Relaxed surfaces of Al3Ti7B20 (Pmmm)

Miller indices refer to the conventional cell with roughly a = 15.1 Å, b = 5.2 Å, c = 3.2 Å. A slab's termination, or an adsorbate's site, needn't be the most stable one. Unless it was free, the lattice is the bulk crystal's, which may come from another functional.

A (211) slab with Al3B4 beyond the crystal's formula (Al15B84Ti28), relaxed in r2SCAN:
127
Lattice="6.1331 0 0 -2.7455 16.0291 0 0 0 25.5233" pbc="T T F"
Al 1.153 12.216 7.484
B 1.703 5.807 7.59
B 1.034 7.275 7.649
Al 1.676 0.931 7.725
B -0.491 10.539 7.85
B -1.158 12.026 7.938
Al -0.436 5.699 7.975
B 3.448 15.277 8.108
B 5.503 0.715 8.19
Ti 3.448 10.42 8.184
B 3.278 5.461 8.259
B 3.991 3.963 8.361
B 1.794 8.629 8.411
Ti 1.249 15.118 8.438
B 1.068 10.191 8.495
Ti 1.756 3.815 8.629
B -0.408 13.385 8.642
B -1.132 14.923 8.727
Ti -0.477 8.476 8.844
B 0.11 2.08 8.903
B 5.506 3.625 9.008
Ti 3.414 13.217 9.102
B 4.031 6.767 9.169
B 3.299 8.335 9.222
Ti 3.939 1.9 9.359
B 1.804 11.466 9.52
B 1.065 13.05 9.599
Ti 1.742 6.615 9.732
B 2.336 0.157 9.761
B 1.588 1.736 9.857
B 0.117 4.862 10.036
Al -0.488 11.33 9.978
B -0.635 6.435 10.12
Al 0.053 0.016 10.23
B 4.005 9.579 10.259
B 3.272 11.156 10.372
Al 3.943 4.756 10.481
B 1.799 14.302 10.539
B 1.061 15.874 10.62
Ti 1.699 9.432 10.69
B 2.339 2.988 10.784
B 1.606 4.555 10.865
Ti -0.526 14.152 10.934
B 0.117 7.708 11.019
B -0.631 9.274 11.096
Ti 0.016 2.825 11.196
B -2.113 12.419 11.29
B 3.284 13.992 11.374
B 4.556 1.109 11.541
Ti 3.917 7.538 11.461
B 3.818 2.681 11.631
Ti 1.692 12.259 11.747
B 2.335 5.814 11.824
B 1.587 7.393 11.904
Ti 2.224 0.947 11.995
B 0.093 10.53 12.082
B -0.641 12.104 12.165
Ti 0.005 5.658 12.265
B -2.115 15.246 12.336
B -0.105 0.786 12.421
Al 3.905 10.377 12.497
B 4.553 3.93 12.591
B 3.811 5.5 12.686
B 2.322 8.653 12.837
Al 1.694 15.091 12.762
B 1.58 10.223 12.932
Al 2.228 3.776 13.026
B 0.105 13.366 13.102
B -0.63 14.935 13.187
Ti -0.005 8.494 13.258
B 0.641 2.049 13.358
B -0.093 3.623 13.442
Ti -2.224 13.206 13.528
B 4.546 6.759 13.619
B 3.798 8.339 13.7
Ti 4.441 1.893 13.776
B 2.315 11.472 13.893
B 1.577 13.043 13.982
B 2.849 0.161 14.149
Ti 2.216 6.615 14.062
B 2.113 1.733 14.233
Ti -0.016 11.328 14.327
B 0.631 4.879 14.428
B -0.117 6.444 14.504
Ti 0.526 0.001 14.589
B -1.606 9.597 14.658
B 3.794 11.165 14.739
Ti 4.434 4.721 14.833
B 2.327 14.308 14.903
Al 2.191 9.397 15.043
B 1.588 15.88 14.985
B 2.861 2.997 15.152
B 2.128 4.574 15.264
Al -0.053 14.136 15.293
B 0.635 7.717 15.403
Al 0.488 2.822 15.546
B -0.117 9.29 15.487
B -1.588 12.417 15.667
Ti 4.392 7.538 15.791
B -2.336 13.995 15.762
B 5.068 1.102 15.924
B 4.329 2.687 16.004
Ti 2.194 12.253 16.165
B 2.834 5.817 16.301
Ti 2.719 0.935 16.422
B 2.102 7.386 16.354
B 0.627 10.528 16.515
B -0.11 12.072 16.621
Ti 0.477 5.677 16.68
B -1.613 15.259 16.796
B 0.408 0.768 16.881
Ti -1.756 10.338 16.894
B 5.065 3.961 17.029
B 4.34 5.524 17.112
Ti 2.139 15.064 17.085
B 2.142 10.19 17.162
Ti 2.685 3.733 17.339
B 2.855 8.692 17.264
B 0.63 13.438 17.334
B -0.061 14.905 17.415
Al 0.436 8.453 17.548
B 1.158 2.127 17.585
B 0.491 3.614 17.674
Al -1.676 13.222 17.798
B -1.034 6.878 17.874
B 4.43 8.346 17.933
Al 4.98 1.936 18.039
